Relaxed surfaces of Cr5C4N (Amm2)

Miller indices refer to the conventional cell with roughly a = 2.6 Å, b = 13.4 Å, c = 4.7 Å. A slab's termination, or an adsorbate's site, needn't be the most stable one. Unless it was free, the lattice is the bulk crystal's, which may come from another functional.

A (010) slab (8 C, 10 Cr and 2 N atoms), relaxed in r2SCAN with the first 8 atoms held:
20
Lattice="2.5875 0 0 0 4.6573 0 0 0 26.4024" pbc="T T F"
Cr 0 0.777 11.177
C 1.294 2.333 11.177
Cr 0 3.101 12.535
C 1.294 4.656 12.521
Cr 0 0.783 13.868
N 1.294 2.325 13.868
Cr 0 3.101 15.2
C 1.294 4.656 15.214
N 1.294 4.538 7.233
Cr 0 3.211 7.277
Cr 0 0.77 8.453
C 1.294 2.301 8.481
C 1.294 0 9.843
Cr 0 3.096 9.837
C 1.294 2.325 16.547
Cr 0 0.772 16.556
Cr 0 3.105 17.899
C 1.294 4.643 17.922
C 1.294 2.216 19.111
Cr 0 0.871 19.157

A (011) slab (24 C, 30 Cr and 6 N atoms), relaxed in r2SCAN with the first 24 atoms held:
60
Lattice="5.175 0 0 0 7.1191 0 0 0 27.4834" pbc="T T F"
C 1.294 4.067 11.541
C 3.881 4.067 11.541
Cr 0 5.593 11.831
Cr 2.588 5.593 11.831
N 1.294 1.522 12.414
N 3.881 1.522 12.414
Cr 0 3.035 12.711
Cr 2.588 3.035 12.711
C 1.294 6.102 13.301
C 3.881 6.102 13.301
Cr 0 0.517 13.583
Cr 2.588 0.517 13.583
C 1.294 3.557 14.176
C 3.881 3.557 14.176
Cr 0 5.081 14.472
Cr 2.588 5.081 14.472
C 1.294 1.012 15.057
C 3.881 1.012 15.057
Cr 0 2.541 15.358
Cr 2.588 2.541 15.358
C 1.294 5.59 15.942
C 3.881 5.59 15.942
Cr 0 7.116 16.232
Cr 2.588 7.116 16.232
C 3.881 2.524 7.271
Cr 2.649 3.907 7.543
Cr 5.114 3.907 7.543
N 3.881 0.006 8.148
N 1.294 0.154 8.088
Cr 2.617 1.473 8.361
Cr 5.145 1.473 8.361
C 1.294 4.575 8.811
C 3.881 4.583 8.859
Cr 2.592 6.135 9.16
Cr 5.171 6.135 9.16
C 3.881 2.024 9.823
C 1.294 2.053 9.754
Cr 0.003 3.562 10.072
Cr 2.584 3.562 10.072
C 1.294 6.611 10.643
C 3.881 6.599 10.659
Cr 0.004 1.023 10.967
Cr 2.584 1.023 10.967
N 1.294 3.049 16.812
N 3.881 3.049 16.812
Cr 2.598 4.569 17.104
Cr 5.165 4.569 17.104
C 1.294 0.493 17.727
C 3.881 0.527 17.738
Cr 2.588 2.037 18.014
Cr 5.174 2.037 18.014
C 1.294 5.111 18.493
C 3.881 5.128 18.579
Cr 0.001 6.575 18.805
Cr 2.587 6.575 18.805
C 1.294 2.693 19.386
C 3.881 2.667 19.388
Cr 0 4.033 19.654
Cr 2.588 4.033 19.654
C 1.294 5.575 19.959

A (031) slab (32 C, 40 Cr and 8 N atoms), relaxed in r2SCAN with the first 28 atoms held:
80
Lattice="5.175 0 0 0 9.6986 0 0 0 27.2023" pbc="T T F"
C 1.294 4.481 11.667
C 3.881 4.481 11.667
Cr 0 8.585 11.885
Cr 2.588 8.585 11.885
C 1.294 7.086 12.311
C 3.881 7.086 12.311
Cr 0 1.481 12.533
Cr 2.588 1.481 12.533
N 1.294 9.696 12.954
N 3.881 9.696 12.954
Cr 0 4.103 13.173
Cr 2.588 4.103 13.173
C 1.294 2.611 13.601
C 3.881 2.611 13.601
Cr 0 6.715 13.818
Cr 2.588 6.715 13.818
C 1.294 5.223 14.253
C 3.881 5.223 14.253
Cr 0 9.33 14.453
Cr 2.588 9.33 14.453
C 1.294 7.835 14.897
C 3.881 7.835 14.897
Cr 0 2.241 15.115
Cr 2.588 2.241 15.115
C 1.294 0.742 15.542
C 3.881 0.742 15.542
Cr 0 4.835 15.763
Cr 2.588 4.835 15.763
Cr 2.59 9.631 7.477
Cr 5.172 9.631 7.477
C 3.881 4.092 7.667
C 1.294 8.34 7.868
C 3.881 8.332 7.882
Cr 2.59 2.632 8.087
Cr 5.173 2.632 8.087
C 1.294 1.168 8.28
C 3.881 1.176 8.379
Cr 0 5.202 8.747
Cr 2.587 5.202 8.747
C 1.294 3.755 9.077
C 3.881 3.739 9.164
Cr 0 7.82 9.28
Cr 2.588 7.82 9.28
N 3.881 6.332 9.711
N 1.294 6.358 9.692
Cr 0 0.761 9.924
Cr 2.588 0.761 9.924
C 1.294 8.972 10.362
C 3.881 8.972 10.368
Cr 0.01 3.351 10.605
Cr 2.577 3.351 10.605
C 1.294 1.857 11.018
C 3.881 1.858 11.027
Cr 0 5.978 11.224
Cr 2.587 5.978 11.224
N 1.294 3.352 16.183
N 3.881 3.353 16.188
Cr 2.59 7.46 16.397
Cr 5.173 7.46 16.397
C 1.294 5.966 16.805
C 3.881 5.972 16.822
Cr 2.591 0.378 17.05
Cr 5.172 0.378 17.05
C 1.294 8.574 17.438
C 3.881 8.595 17.505
Cr 2.589 3.013 17.708
Cr 5.173 3.013 17.708
C 1.294 1.498 18.173
C 3.881 1.457 18.21
Cr 0.003 5.619 18.36
Cr 2.584 5.619 18.36
C 1.294 4.159 18.581
C 3.881 4.164 18.61
Cr 0.033 8.147 18.952
Cr 2.554 8.147 18.952
N 1.294 6.732 19.276
N 3.881 6.853 19.329
Cr 0.061 0.965 19.539
Cr 2.526 0.965 19.539
C 1.294 9.313 19.933

A (151) slab (24 C, 30 Cr and 6 N atoms), relaxed in r2SCAN with the first 20 atoms held:
60
Lattice="5.3279 0 0 0.4777 8.7883 0 0 0 23.2342" pbc="T T F"
C 3.919 0.425 10.603
N 1.881 2.184 10.603
C 5.176 3.942 10.605
C 3.145 5.696 10.605
C 1.109 7.456 10.606
Cr 1.932 0.194 10.9
Cr 5.233 1.938 10.895
Cr 3.188 3.69 10.883
Cr 1.157 5.455 10.893
Cr 4.449 7.214 10.894
N 0.625 0.729 12.334
C 3.919 2.487 12.336
C 1.888 4.241 12.337
C 5.181 6 12.338
C 3.14 7.758 12.334
Cr 3.977 0.483 12.627
Cr 1.932 2.234 12.615
Cr 5.228 4 12.624
Cr 3.192 5.759 12.625
Cr 1.153 7.527 12.631
C 3.083 1.543 7.178
C 1.033 3.309 7.179
N 4.329 5.012 7.224
C 2.319 6.789 7.173
C 5.627 8.515 7.168
Cr 1.173 1.38 7.434
Cr 0.409 6.615 7.443
Cr 3.717 8.415 7.432
Cr 4.462 3.131 7.477
Cr 2.443 4.886 7.477
C 1.899 0.137 8.876
C 5.184 1.887 8.881
N 3.129 3.632 8.903
C 1.112 5.405 8.891
C 4.409 7.163 8.883
Cr 1.16 3.399 9.149
Cr 4.444 5.148 9.142
Cr 2.418 6.921 9.142
Cr 5.712 8.669 9.143
Cr 3.19 1.648 9.153
C 2.66 1.03 14.084
C 0.623 2.783 14.086
C 3.917 4.541 14.074
C 1.885 6.294 14.069
N 5.177 8.059 14.073
Cr 0.671 0.772 14.351
Cr 3.961 2.534 14.362
Cr 1.923 4.293 14.359
Cr 5.212 6.063 14.36
Cr 3.196 7.802 14.359
N 3.909 6.592 15.808
C 4.682 1.29 15.854
C 2.641 3.068 15.867
C 0.608 4.844 15.86
C 1.873 8.341 15.854
Cr 2.72 1.085 16.001
Cr 0.669 2.852 16
Cr 3.947 4.623 15.983
Cr 1.95 6.349 15.98
Cr 5.23 8.102 15.973

A (102) slab (24 C, 30 Cr and 6 N atoms), relaxed in r2SCAN with the first 20 atoms held:
60
Lattice="6.9622 0 0 3.4811 6.7275 0 0 0 23.229" pbc="T T F"
Cr 2.081 0 10.61
Cr 5.555 1.333 10.602
Cr 2.077 2.69 10.605
Cr 5.559 4.037 10.605
Cr 9.036 5.395 10.602
N 4.075 0 10.89
C 7.557 1.347 10.892
C 4.08 2.69 10.896
C 7.561 4.037 10.896
C 4.076 5.381 10.892
Cr 0.158 0 12.341
Cr 3.632 1.333 12.333
Cr 7.116 2.69 12.336
Cr 3.635 4.037 12.336
Cr 7.113 5.395 12.333
N 2.151 0 12.621
C 5.634 1.347 12.623
C 2.156 2.69 12.627
C 5.638 4.037 12.627
C 9.115 5.381 12.623
Cr 5.928 2.697 7.227
Cr 2.447 4.03 7.227
Cr 5.919 0 7.253
Cr 2.446 1.307 7.253
Cr 5.927 5.42 7.253
N 0.965 0 7.424
C 4.47 1.346 7.373
C 7.956 2.674 7.37
C 4.475 4.053 7.37
C 7.951 5.381 7.373
Cr 4.02 0 8.887
Cr 7.49 1.328 8.871
Cr 4.012 2.694 8.863
Cr 7.493 4.034 8.863
Cr 4.009 5.4 8.871
C 6.006 2.694 9.143
C 2.525 4.034 9.143
N 5.999 0 9.155
C 2.524 1.344 9.16
C 6.005 5.384 9.16
Cr 5.196 0 14.084
Cr 1.707 1.341 14.079
Cr 5.187 2.694 14.085
Cr 8.668 4.034 14.085
Cr 5.188 5.387 14.079
N 0.24 0 14.325
C 3.703 1.351 14.344
C 7.18 2.693 14.349
C 3.699 4.035 14.349
C 7.184 5.377 14.344
Cr 3.231 0 15.78
Cr 6.704 1.335 15.76
Cr 3.228 2.698 15.791
Cr 6.709 4.03 15.791
Cr 3.223 5.392 15.76
N 5.377 0 16.003
C 1.858 1.336 16.045
C 5.339 5.391 16.045
C 5.355 2.68 16.063
C 8.836 4.047 16.063

A (071) slab (24 C, 30 Cr and 6 N atoms), relaxed in r2SCAN with the first 24 atoms held:
60
Lattice="2.5875 0 0 0 17.6344 0 0 0 25.1696" pbc="T T F"
C 1.294 17.026 10.565
Cr 0 10.246 10.694
C 1.294 14.359 10.922
Cr 0 7.595 11.041
C 1.294 11.689 11.274
Cr 0 4.924 11.381
N 1.294 9.02 11.629
Cr 0 2.258 11.749
C 1.294 6.357 11.987
Cr 0 17.226 12.106
C 1.294 3.696 12.342
Cr 0 14.551 12.47
C 1.294 1.03 12.699
Cr 0 11.9 12.818
C 1.294 15.994 13.05
Cr 0 9.23 13.157
N 1.294 13.326 13.406
Cr 0 6.563 13.525
C 1.294 10.662 13.764
Cr 0 3.897 13.882
C 1.294 8.002 14.119
Cr 0 1.222 14.247
C 1.294 5.335 14.476
Cr 0 16.205 14.595
Cr 0 1.671 7.274
Cr 0 16.593 7.6
C 1.294 2.931 7.778
Cr 0 13.959 7.937
N 1.294 0.357 7.998
Cr 0 11.287 8.296
C 1.294 15.36 8.406
Cr 0 8.616 8.647
C 1.294 12.704 8.741
Cr 0 5.972 9.04
C 1.294 10.038 9.094
Cr 0 3.294 9.241
C 1.294 7.376 9.454
Cr 0 0.602 9.595
N 1.294 4.72 9.828
Cr 0 15.587 9.985
C 1.294 2.037 10.205
Cr 0 12.917 10.331
C 1.294 2.661 14.807
Cr 0 13.53 14.946
N 1.294 0 15.155
Cr 0 10.849 15.327
C 1.294 14.975 15.53
Cr 0 8.179 15.685
C 1.294 12.309 15.918
Cr 0 5.497 16.053
C 1.294 9.617 16.061
Cr 0 2.911 16.386
C 1.294 6.926 16.416
Cr 0 0.243 16.708
N 1.294 4.288 16.869
C 1.294 1.638 17.134
Cr 0 15.233 17.107
Cr 0 12.65 17.401
C 1.294 16.605 17.494
C 1.294 13.894 17.858

A (021) slab (24 C, 30 Cr and 6 N atoms), relaxed in r2SCAN with the first 23 atoms held:
60
Lattice="2.5875 0 0 0 16.3646 0 0 0 25.5213" pbc="T T F"
Cr 0 10.836 10.598
C 1.294 9.289 10.723
Cr 0 6.201 10.969
C 1.294 4.647 11.11
Cr 0 1.535 11.367
N 1.294 16.362 11.487
Cr 0 13.269 11.746
C 1.294 11.722 11.877
Cr 0 8.628 12.134
C 1.294 7.074 12.256
Cr 0 3.979 12.513
C 1.294 2.432 12.637
Cr 0 15.708 12.884
C 1.294 14.155 13.025
Cr 0 11.043 13.281
N 1.294 9.505 13.402
Cr 0 6.413 13.66
C 1.294 4.865 13.792
Cr 0 1.771 14.049
C 1.294 0.217 14.171
Cr 0 13.487 14.427
C 1.294 11.94 14.552
Cr 0 8.852 14.799
Cr 0 3.47 7.249
C 1.294 2.137 7.393
N 1.294 13.82 7.749
Cr 0 15.153 7.683
Cr 0 10.521 8.03
C 1.294 9.175 8.158
C 1.294 4.478 8.374
Cr 0 5.921 8.431
Cr 0 1.335 8.665
C 1.294 16.16 8.796
Cr 0 13.048 9.05
C 1.294 11.517 9.179
Cr 0 8.391 9.438
N 1.294 6.866 9.56
Cr 0 3.766 9.834
C 1.294 2.221 9.968
Cr 0 15.492 10.224
C 1.294 13.933 10.352
C 1.294 7.301 14.932
Cr 0 4.19 15.196
N 1.294 2.651 15.309
Cr 0 15.916 15.573
C 1.294 14.375 15.688
Cr 0 11.304 15.97
C 1.294 9.749 16.098
Cr 0 6.626 16.344
C 1.294 5.097 16.489
Cr 0 1.978 16.714
C 1.294 0.439 16.861
N 1.294 12.195 17.143
Cr 0 13.641 17.094
Cr 0 8.963 17.402
C 1.294 7.621 17.473
Cr 0 4.306 17.784
C 1.294 2.951 17.874
C 1.294 14.689 18.202
Cr 0 16.014 18.165

A (131) slab (24 C, 30 Cr and 6 N atoms), relaxed in r2SCAN with the first 24 atoms held:
60
Lattice="5.3279 0 0 -0.7789 7.5346 0 0 0 26.0623" pbc="T T F"
C 1.888 3.929 10.844
Cr 3.192 5.472 10.776
C 3.919 2.221 11.247
Cr -0.1 3.76 11.179
N 0.625 0.51 11.649
Cr 1.932 2.04 11.576
Cr 3.977 0.338 11.99
C 1.884 6.332 12.053
Cr -0.104 6.176 12.395
C 3.924 4.623 12.46
Cr 1.936 4.454 12.796
C 0.632 2.91 12.864
Cr 3.971 2.741 13.199
C 2.663 1.203 13.266
Cr 0.675 1.021 13.595
N 3.917 7.026 13.668
Cr 1.941 6.854 14.01
C 0.627 5.314 14.073
Cr 3.967 5.157 14.415
C 2.667 3.604 14.48
Cr 0.679 3.435 14.815
C 4.703 1.892 14.883
Cr 2.715 1.723 15.218
C 1.406 0.184 15.286
C 0.858 4.211 7.175
Cr 2.155 5.611 7.257
Cr 4.367 3.989 7.579
N 3.119 2.452 7.699
Cr 1.214 2.417 7.964
C 5.226 0.837 8.058
Cr 3.29 0.698 8.351
C 1.148 6.677 8.406
Cr 4.488 6.521 8.716
C 3.15 4.975 8.763
C -0.158 3.243 9.23
Cr 1.123 4.764 9.194
Cr 3.175 3.049 9.569
N 1.895 1.518 9.664
Cr -0.073 1.361 9.963
C 3.165 7.356 10.027
C -0.154 5.656 10.429
Cr 1.177 7.188 10.358
Cr 3.969 7.524 15.643
N 2.663 6.024 15.657
Cr 0.685 5.835 16.033
C 4.708 4.303 16.075
Cr 2.708 4.142 16.417
C 1.418 2.584 16.502
Cr 4.757 2.432 16.811
C 3.445 0.896 16.917
Cr 1.442 0.684 17.32
C -0.665 6.669 17.35
N 1.394 4.97 17.656
Cr 2.658 6.511 17.65
Cr 4.774 4.766 17.936
C 3.449 3.332 18.122
Cr 1.454 3.129 18.344
C 0.22 1.718 18.548
Cr 3.641 1.488 18.777
C 1.867 7.5 18.937
